Relaxed structures: P4/mmm MnIr(110) on Pm-3m CsPbBr3(100)

5 cells of MnIr(110) on 2 of CsPbBr3(100), with [2-21] along [011]; the film is strained by +3.4% and −3.6% in the plane and +0.1% along its normal. The learned potential PET-MAD placed the film on the substrate, for up to three pairs of terminations. DFT then relaxed up to 6 Å on each side of the interface, with the rest of the substrate held and the rest of the film rigid, and the same atoms of each slab alone.

The interface (24 Br, 8 Cs, 30 Ir, 30 Mn and 8 Pb atoms), relaxed in r2SCAN+rVV10:
100
Lattice="5.8804 5.8804 0 -5.8804 5.8804 0 0 0 46.08" pbc="T T F"
Br 2.912 2.928 6.684
Br 2.912 8.808 6.684
Cs -0.006 5.877 7.335
Cs 5.874 5.877 7.335
Pb 2.93 2.939 9.58
Pb 2.93 8.819 9.58
Br -0.009 2.929 9.778
Br -2.959 5.877 9.774
Br 2.921 5.877 9.774
Br -0.009 8.809 9.778
Cs 0 0 12.654
Br -2.94 2.94 12.654
Br 2.94 2.94 12.654
Cs 0 5.88 12.654
Pb -2.94 2.94 15.594
Br 0 2.94 15.594
Pb 2.94 2.94 15.594
Br -2.94 5.88 15.594
Br 2.94 5.88 15.594
Br 0 8.821 15.594
Cs 0 0 18.534
Br -2.94 2.94 18.534
Br 2.94 2.94 18.534
Cs 0 5.88 18.534
Pb -2.94 2.94 21.474
Br 0 2.94 21.474
Pb 2.94 2.94 21.474
Br -2.94 5.88 21.474
Br 2.94 5.88 21.474
Br 0 8.821 21.474
Cs -0.017 11.743 23.782
Cs 0.04 5.778 23.877
Br 2.771 2.894 24.381
Br -2.665 3.071 24.451
Br 3.375 6.002 26.885
Pb -0.169 2.058 27.146
Br -4.354 5.441 27.058
Pb 1.348 8.238 27.199
Br -0.313 5.141 27.396
Br -2.213 8.373 27.867
Mn -5.093 5.374 29.534
Mn 3.205 6.555 29.454
Mn -1.552 4.21 29.585
Mn 1.889 3.109 29.691
Ir 0.796 5.501 29.734
Ir -0.37 1.865 29.807
Ir -2.76 6.637 29.783
Mn -0.388 7.781 29.776
Ir 1.966 8.846 29.753
Ir -1.555 10.079 29.774
Ir 0.211 3.677 31.611
Ir -3.314 4.821 31.551
Mn 2.554 4.843 31.635
Mn -0.986 5.991 31.649
Ir 4.907 5.956 31.584
Ir 1.386 7.148 31.649
Mn -2.146 2.452 31.653
Mn -4.496 7.154 31.665
Ir -2.163 8.353 31.676
Mn 0.214 9.534 31.657
Ir -0.38 1.882 33.564
Mn 1.958 3.062 33.582
Mn -1.574 4.23 33.561
Mn -5.088 5.406 33.561
Ir 0.79 5.41 33.587
Ir -2.737 6.58 33.585
Mn 3.154 6.583 33.568
Mn -0.379 7.759 33.577
Ir 1.966 8.943 33.572
Ir -1.565 10.112 33.585
Mn -2.15 2.469 35.503
Ir 0.202 3.645 35.503
Ir -3.326 4.821 35.503
Mn 2.555 4.821 35.503
Mn -0.974 5.997 35.503
Ir 4.907 5.997 35.503
Mn -4.502 7.173 35.503
Ir 1.379 7.173 35.503
Ir -2.15 8.349 35.503
Mn 0.202 9.525 35.503
Ir -0.386 1.881 37.435
Mn 1.966 3.057 37.435
Mn -1.562 4.233 37.435
Mn -5.09 5.409 37.435
Ir 0.79 5.409 37.435
Ir -2.738 6.585 37.435
Mn 3.143 6.585 37.435
Mn -0.386 7.761 37.435
Ir 1.966 8.937 37.435
Ir -1.562 10.113 37.435
Mn -2.15 2.469 39.367
Ir 0.202 3.645 39.367
Ir -3.326 4.821 39.367
Mn 2.555 4.821 39.367
Mn -0.974 5.997 39.367
Ir 4.907 5.997 39.367
Mn -4.502 7.173 39.367
Ir 1.379 7.173 39.367
Ir -2.15 8.349 39.367
Mn 0.202 9.525 39.367

The strained slab of P4/mmm MnIr(110) alone (30 Ir and 30 Mn atoms), relaxed in r2SCAN+rVV10:
60
Lattice="5.8804 5.8804 0 -5.8804 5.8804 0 0 0 23.04" pbc="T T F"
Ir -0.353 1.842 6.745
Mn 1.999 3.018 6.651
Mn -1.529 4.194 6.651
Mn -5.057 5.371 6.651
Ir 0.824 5.37 6.745
Ir -2.705 6.546 6.745
Mn 3.176 6.547 6.651
Mn -0.353 7.723 6.651
Ir 2 8.899 6.745
Ir -1.529 10.075 6.745
Mn -2.117 2.43 8.629
Ir 0.235 3.606 8.607
Ir -3.293 4.782 8.607
Mn 2.587 4.782 8.629
Mn -0.941 5.959 8.629
Ir 4.94 5.958 8.607
Mn -4.469 7.135 8.629
Ir 1.411 7.135 8.607
Ir -2.117 8.311 8.607
Mn 0.235 9.487 8.629
Ir -0.353 1.842 10.555
Mn 1.999 3.018 10.556
Mn -1.529 4.194 10.556
Mn -5.057 5.37 10.556
Ir 0.823 5.37 10.555
Ir -2.705 6.546 10.555
Mn 3.175 6.546 10.556
Mn -0.353 7.723 10.556
Ir 1.999 8.899 10.555
Ir -1.529 10.075 10.555
Mn -2.117 2.43 12.486
Ir 0.235 3.606 12.486
Ir -3.293 4.782 12.486
Mn 2.587 4.782 12.486
Mn -0.941 5.958 12.486
Ir 4.94 5.958 12.486
Mn -4.469 7.134 12.486
Ir 1.411 7.134 12.486
Ir -2.117 8.31 12.486
Mn 0.235 9.486 12.486
Ir -0.353 1.842 14.418
Mn 1.999 3.018 14.418
Mn -1.529 4.194 14.418
Mn -5.057 5.37 14.418
Ir 0.823 5.37 14.418
Ir -2.705 6.546 14.418
Mn 3.176 6.546 14.418
Mn -0.353 7.722 14.418
Ir 1.999 8.899 14.418
Ir -1.529 10.075 14.418
Mn -2.117 2.43 16.35
Ir 0.235 3.606 16.35
Ir -3.293 4.782 16.35
Mn 2.587 4.782 16.35
Mn -0.941 5.958 16.35
Ir 4.94 5.958 16.35
Mn -4.469 7.134 16.35
Ir 1.411 7.134 16.35
Ir -2.117 8.31 16.35
Mn 0.235 9.486 16.35

The interface (24 Br, 8 Cs, 30 Ir, 30 Mn and 8 Pb atoms), relaxed in r2SCAN+rVV10:
100
Lattice="5.8804 5.8804 0 -5.8804 5.8804 0 0 0 46.08" pbc="T T F"
Pb 2.93 2.936 6.684
Pb 2.93 8.816 6.684
Br -0.008 2.933 7.051
Br -2.949 5.874 7.051
Br 2.932 5.874 7.051
Br -0.008 8.814 7.051
Br 2.932 2.935 9.514
Cs -0.001 5.877 9.533
Br 2.932 8.816 9.514
Cs -0.001 11.757 9.533
Pb -2.94 2.94 12.51
Br 0 2.94 12.51
Pb 2.94 2.94 12.51
Br -2.94 5.88 12.51
Br 2.94 5.88 12.51
Br 0 8.821 12.51
Cs 0 0 15.45
Br -2.94 2.94 15.45
Br 2.94 2.94 15.45
Cs 0 5.88 15.45
Pb -2.94 2.94 18.391
Br 0 2.94 18.391
Pb 2.94 2.94 18.391
Br -2.94 5.88 18.391
Br 2.94 5.88 18.391
Br 0 8.821 18.391
Cs 0 0 21.331
Br -2.94 2.94 21.331
Br 2.94 2.94 21.331
Cs 0 5.88 21.331
Br 2.94 5.882 23.865
Br -0.002 2.958 23.999
Br -0.006 8.819 23.964
Br -2.956 5.889 24.113
Pb -2.923 2.93 24.288
Pb 2.915 2.965 24.302
Cs 0.039 6.023 26.365
Cs -0.06 11.623 26.357
Br 3.291 8.311 27.248
Br 2.599 3.456 27.364
Mn 1.802 8.088 29.532
Ir 1.821 2.066 29.622
Ir -1.659 3.417 29.614
Mn 0.69 4.46 29.65
Mn -2.86 5.684 29.589
Mn -1.641 9.164 29.556
Mn -0.533 1.033 29.674
Ir 3.033 5.692 29.689
Ir -0.488 6.787 29.689
Ir 0.639 10.469 29.692
Ir 2.446 3.904 31.523
Ir 3.586 7.46 31.523
Ir 0.081 8.625 31.503
Mn 0.075 2.745 31.583
Mn -3.456 3.927 31.561
Ir -1.104 5.064 31.567
Mn 4.781 5.096 31.579
Ir -4.616 6.302 31.567
Mn 1.258 6.271 31.57
Mn -2.264 7.439 31.564
Mn -0.511 0.981 33.494
Ir 1.848 2.164 33.495
Ir -1.692 3.323 33.496
Mn 0.667 4.506 33.496
Mn -2.861 5.684 33.499
Ir 3.016 5.684 33.495
Ir -0.502 6.861 33.493
Mn 1.839 8.039 33.49
Mn -1.68 9.209 33.49
Ir 0.662 10.387 33.493
Mn 0.079 2.744 35.422
Mn -3.45 3.92 35.422
Ir 2.431 3.92 35.422
Ir -1.097 5.096 35.422
Mn 4.783 5.096 35.422
Ir -4.626 6.272 35.422
Mn 1.255 6.272 35.422
Mn -2.273 7.448 35.422
Ir 3.607 7.448 35.422
Ir 0.079 8.624 35.422
Mn -0.509 0.98 37.353
Ir 1.843 2.156 37.353
Ir -1.685 3.332 37.353
Mn 0.667 4.508 37.353
Mn -2.862 5.684 37.353
Ir 3.019 5.684 37.353
Ir -0.509 6.86 37.353
Mn 1.843 8.036 37.353
Mn -1.685 9.212 37.353
Ir 0.667 10.388 37.353
Mn 0.079 2.744 39.285
Mn -3.45 3.92 39.285
Ir 2.431 3.92 39.285
Ir -1.097 5.096 39.285
Mn 4.783 5.096 39.285
Ir -4.626 6.272 39.285
Mn 1.255 6.272 39.285
Mn -2.273 7.448 39.285
Ir 3.607 7.448 39.285
Ir 0.079 8.624 39.285
